Relaxed structures from a DFT study of interstitial H at the C core of the Lomer edge dislocation in SiC (F-43m)

They can include metastable forms and reference structures, such as a clean host or a free molecule. Learned potentials proposed many of the starting structures, and made any amorphous part.

The defect in the dipole's cell (C280HSi280, charge -3), relaxed in r2SCAN:
561
Lattice="15.3561 -15.482 -1.5404 15.3562 15.482 1.5401 0 0 12.3218" pbc="T T T"
Si 15.324 -13.818 -0.001
C 16.976 -12.724 0.001
C 13.926 -12.649 0.001
Si 15.756 -9.394 0.001
Si 18.836 -9.439 0.002
Si 12.743 -9.32 0.001
Si 9.729 -9.216 -0.001
C 20.435 -8.354 0.001
C 14.281 -8.265 0.001
C 17.319 -8.305 0.002
C 8.188 -8.2 0
C 11.27 -8.213 0
Si 6.652 -5.164 0
Si 9.73 -5.163 0
Si 12.741 -5.071 0.001
Si 15.74 -4.984 0.001
Si 18.833 -4.94 0.002
Si 21.987 -4.894 0
Si 25.123 -4.906 0
C 8.19 -4.179 0
C 5.182 -4.061 0
C 11.2 -4.061 0
C 14.169 -3.908 0.001
C 17.222 -3.861 0.002
C 20.354 -3.789 0.002
C 23.569 -3.769 0
C 26.757 -3.795 -0.001
Si 7.042 -1.039 0
Si 9.337 -1.039 0
Si 22.412 -0.807 0.001
Si 4.185 -0.675 0
Si 12.187 -0.672 0
Si 1.136 -0.581 0
Si 15.215 -0.572 0.001
Si 18.265 -0.498 0.002
Si 28.746 -0.514 -0.001
Si 25.534 -0.389 0
C 15.075 -14.904 1.54
Si 14.082 -11.564 1.541
Si 17.131 -11.63 1.541
C 18.765 -10.561 1.542
C 15.671 -10.488 1.542
C 12.683 -10.374 1.542
Si 8.19 -7.187 1.54
Si 11.277 -7.19 1.54
Si 14.295 -7.196 1.541
Si 17.335 -7.191 1.541
Si 20.441 -7.204 1.543
Si 23.546 -7.21 1.542
C 6.643 -6.179 1.54
C 9.737 -6.18 1.54
C 12.78 -6.121 1.541
C 15.793 -6.083 1.542
C 18.873 -6.075 1.541
C 21.991 -6.045 1.544
Si 8.192 -3.174 1.541
Si 5.254 -3.017 1.541
Si 11.131 -3.017 1.54
Si 14.046 -2.823 1.542
Si 17.102 -2.757 1.539
Si 20.265 -2.66 1.54
Si 26.851 -2.671 1.545
Si 23.586 -2.53 1.485
C 6.775 -2.051 1.541
C 9.607 -2.051 1.54
C 3.935 -1.759 1.541
C 12.446 -1.758 1.54
C 15.46 -1.666 1.54
C 18.554 -1.595 1.531
C 28.547 -1.611 1.538
Si 6.243 1.438 1.541
Si 10.137 1.435 1.54
Si 3.057 1.6 1.541
Si 13.312 1.599 1.54
Si 16.383 1.673 1.545
Si 27.66 1.758 1.537
Si 22.25 2.034 1.535
Si 24.847 2.092 1.547
C 8.181 2.41 1.54
C 4.784 2.655 1.542
C 11.584 2.66 1.539
C 14.738 2.77 1.541
C 20.698 3.031 1.539
C 26.398 3.054 1.546
C 23.529 3.302 1.538
Si 6.624 5.949 1.541
Si 9.75 5.947 1.54
Si 12.894 6.042 1.54
Si 15.971 6.091 1.543
Si 18.99 6.157 1.542
Si 22.001 6.267 1.54
C 8.188 7.108 1.54
C 11.298 7.128 1.54
C 14.411 7.183 1.54
C 17.453 7.217 1.541
C 20.461 7.271 1.541
Si 18.999 10.408 1.54
Si 12.911 10.533 1.539
Si 16.002 10.492 1.54
C 14.524 11.62 1.539
C 17.572 11.574 1.54
C 21.8 -1.549 1.608
C 25.366 -1.487 1.556
Si 19.348 1.828 1.578
C 17.758 2.876 1.559
Si 15.321 -13.819 3.08
C 13.922 -12.651 3.081
C 16.974 -12.724 3.082
Si 15.756 -9.394 3.082
Si 18.835 -9.439 3.082
Si 12.743 -9.319 3.081
Si 9.729 -9.215 3.08
C 20.434 -8.355 3.083
C 14.281 -8.265 3.082
C 17.319 -8.304 3.082
C 8.188 -8.199 3.081
C 11.27 -8.213 3.08
Si 6.652 -5.163 3.081
Si 9.731 -5.163 3.081
Si 12.741 -5.071 3.081
Si 15.74 -4.983 3.081
Si 18.83 -4.945 3.081
Si 21.98 -4.874 3.076
Si 25.123 -4.886 3.082
C 8.191 -4.179 3.081
C 5.182 -4.061 3.081
C 11.2 -4.061 3.081
C 14.169 -3.908 3.081
C 17.223 -3.858 3.08
C 20.343 -3.796 3.08
C 26.758 -3.798 3.082
C 23.57 -3.706 3.073
Si 7.043 -1.038 3.081
Si 9.341 -1.038 3.08
Si 4.183 -0.675 3.081
Si 12.2 -0.672 3.08
Si 1.132 -0.581 3.08
Si 15.246 -0.575 3.081
Si 18.349 -0.506 3.078
Si 28.74 -0.515 3.078
Si 21.551 -0.389 3.073
Si 25.553 -0.377 3.08
C 5.901 0.376 3.081
C 10.48 0.376 3.079
C 2.804 0.515 3.081
C 13.576 0.518 3.079
C 16.659 0.584 3.078
C 19.744 0.691 3.071
C 27.339 0.678 3.081
C 22.727 1.05 3.084
C 24.37 1.058 3.077
Si 8.184 3.582 3.081
Si 4.912 3.763 3.082
Si 11.459 3.765 3.08
Si 14.592 3.859 3.083
Si 17.629 3.939 3.095
Si 20.609 4.089 3.08
Si 26.485 4.098 3.083
Si 23.539 4.273 3.077
C 6.597 4.784 3.082
C 9.775 4.783 3.08
C 12.962 4.926 3.08
C 16.049 5.009 3.087
C 19.052 5.105 3.082
C 22.013 5.264 3.081
C 25.071 5.26 3.079
Si 11.295 8.274 3.083
Si 14.401 8.291 3.081
Si 17.443 8.284 3.081
Si 20.46 8.291 3.081
C 9.755 9.432 3.086
C 12.867 9.407 3.08
C 15.946 9.399 3.081
C 18.956 9.361 3.081
Si 14.645 12.723 3.078
Si 17.696 12.66 3.08
C 16.277 13.812 3.08
C 15.072 -14.905 4.62
Si 14.081 -11.564 4.621
Si 17.13 -11.631 4.622
C 18.764 -10.561 4.623
C 15.67 -10.489 4.621
C 12.68 -10.376 4.621
Si 8.19 -7.187 4.621
Si 11.276 -7.19 4.621
Si 14.296 -7.195 4.621
Si 17.334 -7.192 4.622
Si 20.441 -7.202 4.622
Si 23.544 -7.209 4.622
C 6.643 -6.179 4.621
C 9.737 -6.179 4.621
C 12.781 -6.121 4.621
C 15.794 -6.082 4.622
C 18.871 -6.076 4.622
C 21.992 -6.037 4.621
Si 8.192 -3.174 4.621
Si 5.254 -3.017 4.621
Si 11.133 -3.016 4.621
Si 14.049 -2.823 4.621
Si 17.102 -2.76 4.621
Si 20.259 -2.673 4.617
Si 26.832 -2.672 4.617
Si 23.546 -2.553 4.609
C 6.775 -2.05 4.621
C 9.608 -2.051 4.621
C 3.934 -1.759 4.621
C 12.45 -1.758 4.621
C 15.467 -1.668 4.621
C 18.56 -1.608 4.619
C 28.534 -1.611 4.619
C 21.77 -1.485 4.625
C 25.323 -1.483 4.621
Si 6.242 1.438 4.622
Si 10.145 1.434 4.62
Si 3.055 1.6 4.622
Si 13.327 1.596 4.62
Si 16.412 1.659 4.622
Si 19.43 1.753 4.621
Si 27.656 1.757 4.62
Si 22.25 2.069 4.62
Si 24.833 2.076 4.619
C 8.182 2.41 4.62
C 4.783 2.654 4.623
C 11.592 2.658 4.619
C 14.756 2.763 4.62
C 17.805 2.838 4.623
C 20.699 3.043 4.622
C 26.388 3.044 4.621
C 23.541 3.312 4.619
Si 6.624 5.949 4.622
Si 9.751 5.946 4.621
Si 12.897 6.04 4.621
Si 15.973 6.091 4.625
Si 18.993 6.158 4.622
Si 22.002 6.268 4.621
C 8.188 7.108 4.622
C 11.299 7.126 4.622
C 14.412 7.183 4.622
C 17.454 7.217 4.622
C 20.462 7.272 4.622
Si 18.999 10.409 4.621
Si 12.911 10.531 4.621
Si 16.001 10.493 4.62
C 14.522 11.621 4.62
C 17.571 11.574 4.62
Si 15.321 -13.819 6.161
C 13.922 -12.651 6.16
C 16.974 -12.724 6.162
Si 15.756 -9.394 6.162
Si 18.835 -9.439 6.163
Si 12.744 -9.319 6.16
Si 9.729 -9.215 6.162
C 20.435 -8.353 6.162
C 14.281 -8.265 6.161
C 17.318 -8.305 6.162
C 8.188 -8.199 6.161
C 11.27 -8.213 6.161
Si 6.652 -5.163 6.162
Si 9.731 -5.162 6.161
Si 12.741 -5.07 6.161
Si 15.74 -4.984 6.162
Si 18.827 -4.945 6.163
Si 21.97 -4.88 6.161
Si 25.119 -4.885 6.161
C 8.191 -4.179 6.161
C 5.181 -4.061 6.162
C 11.2 -4.061 6.161
C 14.17 -3.908 6.162
C 17.222 -3.859 6.163
C 20.344 -3.793 6.162
C 26.75 -3.792 6.16
C 23.548 -3.698 6.161
Si 7.044 -1.037 6.161
Si 9.342 -1.038 6.161
Si 4.183 -0.675 6.161
Si 12.203 -0.672 6.161
Si 1.13 -0.582 6.161
Si 15.252 -0.577 6.162
Si 18.354 -0.513 6.163
Si 28.736 -0.517 6.16
Si 21.551 -0.376 6.162
Si 25.537 -0.375 6.161
C 5.901 0.376 6.162
C 10.484 0.375 6.16
C 2.803 0.515 6.162
C 13.582 0.516 6.16
C 16.669 0.577 6.162
C 19.763 0.674 6.162
C 27.333 0.674 6.16
C 22.726 1.061 6.162
C 24.365 1.063 6.161
Si 8.185 3.581 6.161
Si 4.912 3.763 6.163
Si 11.463 3.764 6.16
Si 14.6 3.854 6.16
Si 17.648 3.92 6.161
Si 20.607 4.092 6.162
Si 26.481 4.094 6.161
Si 23.542 4.275 6.161
C 6.597 4.783 6.162
C 9.777 4.782 6.16
C 12.968 4.923 6.16
C 16.061 4.998 6.161
C 19.053 5.106 6.162
C 22.014 5.263 6.162
C 25.073 5.262 6.161
Si 11.293 8.275 6.162
Si 14.4 8.292 6.161
Si 17.443 8.285 6.161
Si 20.46 8.292 6.162
C 9.749 9.439 6.163
C 12.865 9.407 6.161
C 15.945 9.4 6.161
C 18.956 9.362 6.161
Si 14.637 12.722 6.159
Si 17.693 12.66 6.161
C 16.272 13.812 6.161
C 15.076 -14.904 7.701
Si 14.082 -11.564 7.701
Si 17.131 -11.63 7.702
C 18.765 -10.561 7.703
C 15.671 -10.488 7.702
C 12.683 -10.373 7.699
Si 8.19 -7.187 7.702
Si 11.277 -7.19 7.701
Si 14.295 -7.196 7.702
Si 17.334 -7.192 7.703
Si 20.441 -7.202 7.703
Si 23.545 -7.209 7.7
C 6.643 -6.179 7.702
C 9.737 -6.18 7.701
C 12.781 -6.121 7.701
C 15.793 -6.082 7.703
C 18.871 -6.076 7.703
C 21.993 -6.037 7.703
Si 8.192 -3.174 7.701
Si 5.254 -3.017 7.702
Si 11.133 -3.016 7.701
Si 14.049 -2.823 7.702
Si 17.103 -2.76 7.705
Si 20.259 -2.673 7.708
Si 26.832 -2.672 7.703
Si 23.547 -2.554 7.714
C 6.775 -2.05 7.701
C 9.608 -2.051 7.701
C 3.934 -1.759 7.702
C 12.45 -1.758 7.701
C 15.467 -1.668 7.703
C 18.561 -1.609 7.706
C 28.534 -1.611 7.701
C 21.77 -1.486 7.699
C 25.324 -1.483 7.7
Si 6.242 1.438 7.702
Si 10.145 1.433 7.7
Si 3.055 1.6 7.702
Si 13.327 1.596 7.7
Si 16.413 1.659 7.701
Si 19.43 1.753 7.703
Si 27.656 1.757 7.701
Si 22.251 2.07 7.703
Si 24.833 2.076 7.703
C 8.182 2.409 7.701
C 4.783 2.654 7.703
C 11.592 2.658 7.699
C 14.756 2.762 7.7
C 17.805 2.837 7.7
C 20.7 3.043 7.702
C 26.388 3.044 7.7
C 23.541 3.312 7.703
Si 6.624 5.949 7.702
Si 9.751 5.946 7.7
Si 12.897 6.04 7.699
Si 15.973 6.091 7.697
Si 18.993 6.158 7.701
Si 22.003 6.268 7.702
C 8.188 7.108 7.701
C 11.299 7.126 7.699
C 14.412 7.182 7.698
C 17.454 7.217 7.701
C 20.463 7.272 7.702
Si 18.998 10.409 7.702
Si 12.908 10.533 7.7
Si 16 10.493 7.701
C 14.519 11.622 7.7
C 17.57 11.575 7.701
Si 15.324 -13.818 9.242
C 16.976 -12.724 9.242
C 13.926 -12.649 9.241
Si 15.756 -9.394 9.242
Si 18.836 -9.439 9.242
Si 12.743 -9.32 9.241
Si 9.729 -9.216 9.242
C 20.434 -8.355 9.242
C 14.281 -8.265 9.242
C 17.319 -8.304 9.243
C 8.188 -8.2 9.242
C 11.27 -8.213 9.242
Si 6.652 -5.164 9.242
Si 9.731 -5.163 9.241
Si 12.741 -5.071 9.242
Si 15.74 -4.983 9.244
Si 18.831 -4.945 9.244
Si 21.981 -4.875 9.248
Si 25.124 -4.886 9.238
C 8.191 -4.179 9.241
C 5.181 -4.061 9.242
C 11.2 -4.061 9.241
C 14.169 -3.908 9.242
C 17.223 -3.859 9.245
C 20.345 -3.796 9.245
C 26.759 -3.799 9.238
C 23.572 -3.707 9.249
Si 7.043 -1.038 9.242
Si 9.341 -1.038 9.241
Si 4.183 -0.675 9.242
Si 12.2 -0.672 9.242
Si 1.132 -0.581 9.241
Si 15.246 -0.575 9.243
Si 18.35 -0.507 9.248
Si 28.74 -0.515 9.242
Si 25.554 -0.377 9.241
C 5.901 0.376 9.242
C 10.48 0.376 9.241
C 2.804 0.515 9.242
C 13.576 0.518 9.242
C 16.66 0.583 9.245
C 27.339 0.678 9.24
C 22.728 1.05 9.239
C 24.37 1.058 9.245
Si 8.184 3.581 9.241
Si 4.912 3.763 9.243
Si 11.459 3.765 9.239
Si 14.593 3.858 9.238
Si 17.629 3.938 9.228
Si 20.609 4.089 9.243
Si 26.485 4.098 9.238
Si 23.539 4.273 9.245
C 6.597 4.783 9.242
C 9.775 4.782 9.24
C 12.963 4.925 9.238
C 16.05 5.008 9.234
C 19.052 5.105 9.242
C 22.013 5.264 9.242
C 25.071 5.26 9.243
Si 11.293 8.275 9.239
Si 14.401 8.29 9.239
Si 17.443 8.284 9.241
Si 20.46 8.292 9.242
C 9.75 9.438 9.238
C 12.866 9.406 9.239
C 15.945 9.399 9.24
C 18.956 9.361 9.241
Si 14.638 12.722 9.241
Si 17.693 12.66 9.241
C 16.272 13.812 9.241
Si 21.552 -0.389 9.251
C 19.745 0.691 9.254
C 21.801 -1.55 10.716
Si 19.349 1.828 10.746
C 15.081 -14.903 10.781
Si 14.083 -11.564 10.782
Si 17.132 -11.63 10.782
C 18.765 -10.561 10.783
C 15.671 -10.488 10.782
C 12.682 -10.375 10.782
Si 8.19 -7.187 10.782
Si 11.277 -7.19 10.782
Si 14.295 -7.196 10.782
Si 17.335 -7.191 10.784
Si 20.441 -7.203 10.781
Si 23.546 -7.21 10.78
C 6.643 -6.18 10.782
C 9.737 -6.18 10.782
C 12.781 -6.121 10.782
C 15.793 -6.083 10.783
C 18.873 -6.075 10.784
C 21.991 -6.045 10.779
Si 8.192 -3.174 10.782
Si 5.254 -3.017 10.782
Si 11.131 -3.017 10.782
Si 14.046 -2.823 10.782
Si 17.101 -2.757 10.787
Si 20.267 -2.661 10.785
Si 26.852 -2.671 10.775
Si 23.586 -2.531 10.836
C 6.775 -2.051 10.781
C 9.607 -2.051 10.782
C 3.935 -1.759 10.782
C 12.446 -1.758 10.782
C 15.46 -1.666 10.784
C 18.555 -1.595 10.795
C 28.547 -1.611 10.782
C 25.365 -1.487 10.765
Si 6.243 1.438 10.782
Si 10.137 1.435 10.78
Si 3.057 1.6 10.782
Si 13.312 1.599 10.78
Si 16.383 1.672 10.779
Si 27.66 1.758 10.783
Si 22.25 2.034 10.788
Si 24.847 2.092 10.775
C 8.181 2.41 10.781
C 4.784 2.655 10.784
C 11.584 2.659 10.779
C 14.738 2.77 10.779
C 17.758 2.875 10.764
C 20.698 3.032 10.785
C 26.398 3.054 10.775
C 23.53 3.302 10.784
Si 6.624 5.949 10.782
Si 9.75 5.946 10.78
Si 12.895 6.041 10.779
Si 15.971 6.091 10.779
Si 18.99 6.157 10.782
Si 22.001 6.267 10.783
C 8.188 7.108 10.78
C 11.298 7.126 10.778
C 14.411 7.183 10.779
C 17.453 7.216 10.781
C 20.461 7.271 10.782
Si 18.999 10.408 10.782
Si 12.911 10.531 10.78
Si 16.001 10.492 10.781
C 14.522 11.621 10.781
C 17.571 11.574 10.781
C 5.902 0.376 12.323
C 10.472 0.377 12.321
H 20.464 0.407 12.324
C 2.807 0.516 12.323
C 13.557 0.521 12.321
C 16.607 0.596 12.323
C 27.35 0.679 12.321
C 19.468 0.861 12.323
C 22.792 1.02 12.322
C 24.434 1.109 12.322
Si 8.184 3.582 12.322
Si 4.913 3.763 12.324
Si 11.457 3.766 12.32
Si 14.588 3.86 12.321
Si 17.626 3.939 12.323
Si 20.604 4.087 12.323
Si 26.484 4.096 12.321
Si 23.538 4.27 12.322
C 6.597 4.784 12.323
C 9.774 4.784 12.321
C 12.96 4.927 12.32
C 16.047 5.008 12.321
C 19.049 5.104 12.323
C 22.011 5.262 12.322
C 25.07 5.259 12.322
Si 11.295 8.274 12.318
Si 14.401 8.29 12.321
Si 17.443 8.283 12.322
Si 20.459 8.291 12.322
C 9.755 9.432 12.316
C 12.867 9.406 12.321
C 15.946 9.399 12.321
C 18.956 9.361 12.322
Si 14.645 12.723 12.322
Si 17.696 12.66 12.321
C 16.277 13.812 12.322
